Relaxed crystal structures

Th2Te5 (P42/nmc), relaxed in r2SCAN+rVV10:
{"group": "P4_2/nmc", "origin": 1, "cell": {"a": 6.141, "c": 11.406}, "sites": [["Th", "4d", 0, 0.5, 0.3974], ["Te", "2b", 0, 0, 0.5], ["Te", "8g", 0, 0.2448, 0.1456]]}

Th2SbTe4 (P42/nmc), relaxed in r2SCAN+rVV10:
{"group": "P4_2/nmc", "origin": 1, "cell": {"a": 6.065, "c": 11.625}, "sites": [["Th", "4d", 0, 0.5, 0.3994], ["Sb", "2b", 0, 0, 0.5], ["Te", "8g", 0, 0.2459, 0.146]]}

TlTh2Te6 (Immm), relaxed in r2SCAN+rVV10:
{"group": "Immm", "cell": {"a": 6.132, "b": 4.377, "c": 23.827}, "sites": [["Tl", "2a", 0, 0, 0], ["Th", "4i", 0, 0, 0.178], ["Te", "4j", 0.5, 0, 0.2249], ["Te", "8m", 0.25, 0, 0.3981]]}

InTh2Te6 (Immm), relaxed in r2SCAN+rVV10:
{"group": "Immm", "cell": {"a": 6.129, "b": 4.368, "c": 23.733}, "sites": [["In", "2a", 0, 0, 0], ["Th", "4i", 0, 0, 0.1777], ["Te", "4j", 0.5, 0, 0.2247], ["Te", "8m", 0.2502, 0, 0.3989]]}

NaTh2Te6 (Immm), relaxed in r2SCAN+rVV10:
{"group": "Immm", "cell": {"a": 6.147, "b": 4.34, "c": 22.835}, "sites": [["Na", "2a", 0, 0, 0], ["Th", "4i", 0, 0, 0.1748], ["Te", "4j", 0.5, 0, 0.2235], ["Te", "8m", 0.2506, 0, 0.4054]]}

LuTh2Te7 (P21/m), relaxed in r2SCAN+rVV10:
{"group": "P2_1/m", "cell": {"a": 6.125, "b": 4.312, "c": 24.6, "beta": 93.3}, "sites": [["Lu", "2e", 0.2635, 0.25, 0.0586], ["Th", "2e", 0.3009, 0.25, 0.2199], ["Th", "2e", 0.8329, 0.75, 0.359], ["Te", "2e", 0.2445, 0.75, 0.9764], ["Te", "2e", 0.0341, 0.75, 0.1408], ["Te", "2e", 0.5309, 0.75, 0.1407], ["Te", "2e", 0.3223, 0.75, 0.3125], ["Te", "2e", 0.8102, 0.25, 0.2609], ["Te", "2e", 0.611, 0.25, 0.4329], ["Te", "2e", 0.0926, 0.25, 0.4314]]}

Th2ZrTe7 (P21/m), no spin, relaxed in r2SCAN+rVV10:
{"group": "P2_1/m", "cell": {"a": 6.133, "b": 4.219, "c": 24.413, "beta": 94.36}, "sites": [["Zr", "2e", 0.7279, 0.25, 0.0677], ["Th", "2e", 0.2849, 0.25, 0.2159], ["Th", "2e", 0.8298, 0.75, 0.3585], ["Te", "2e", 0.743, 0.75, 0.9832], ["Te", "2e", 0.0082, 0.75, 0.1324], ["Te", "2e", 0.5159, 0.75, 0.1361], ["Te", "2e", 0.3147, 0.75, 0.3094], ["Te", "2e", 0.7989, 0.25, 0.2577], ["Te", "2e", 0.6049, 0.25, 0.4319], ["Te", "2e", 0.101, 0.25, 0.4308]]}

LuTh2Te7 (P21/m), no spin, relaxed in r2SCAN+rVV10:
{"group": "P2_1/m", "cell": {"a": 6.102, "b": 4.359, "c": 24.485, "beta": 93.48}, "sites": [["Lu", "2e", 0.7648, 0.25, 0.0608], ["Th", "2e", 0.3028, 0.25, 0.2169], ["Th", "2e", 0.8372, 0.75, 0.3581], ["Te", "2e", 0.7449, 0.75, 0.979], ["Te", "2e", 0.0306, 0.75, 0.1409], ["Te", "2e", 0.5379, 0.75, 0.1409], ["Te", "2e", 0.3254, 0.75, 0.3095], ["Te", "2e", 0.8135, 0.25, 0.2612], ["Te", "2e", 0.6151, 0.25, 0.4319], ["Te", "2e", 0.099, 0.25, 0.4303]]}

ScTh2Te7 (P21/m), no spin, relaxed in r2SCAN+rVV10:
{"group": "P2_1/m", "cell": {"a": 6.087, "b": 4.283, "c": 24.469, "beta": 93.39}, "sites": [["Sc", "2e", 0.2642, 0.25, 0.058], ["Th", "2e", 0.302, 0.25, 0.2173], ["Th", "2e", 0.8354, 0.75, 0.3579], ["Te", "2e", 0.2451, 0.75, 0.9794], ["Te", "2e", 0.0356, 0.75, 0.1366], ["Te", "2e", 0.5301, 0.75, 0.1367], ["Te", "2e", 0.3242, 0.75, 0.3108], ["Te", "2e", 0.8117, 0.25, 0.2585], ["Te", "2e", 0.6118, 0.25, 0.4325], ["Te", "2e", 0.0979, 0.25, 0.431]]}

TlTh2Te6 (Immm), relaxed in PBEsol:
{"group": "Immm", "cell": {"a": 6.095, "b": 4.322, "c": 23.505}, "sites": [["Tl", "2a", 0, 0, 0], ["Th", "4i", 0, 0, 0.1786], ["Te", "4j", 0.5, 0, 0.2233], ["Te", "8m", 0.2496, 0, 0.3975]]}
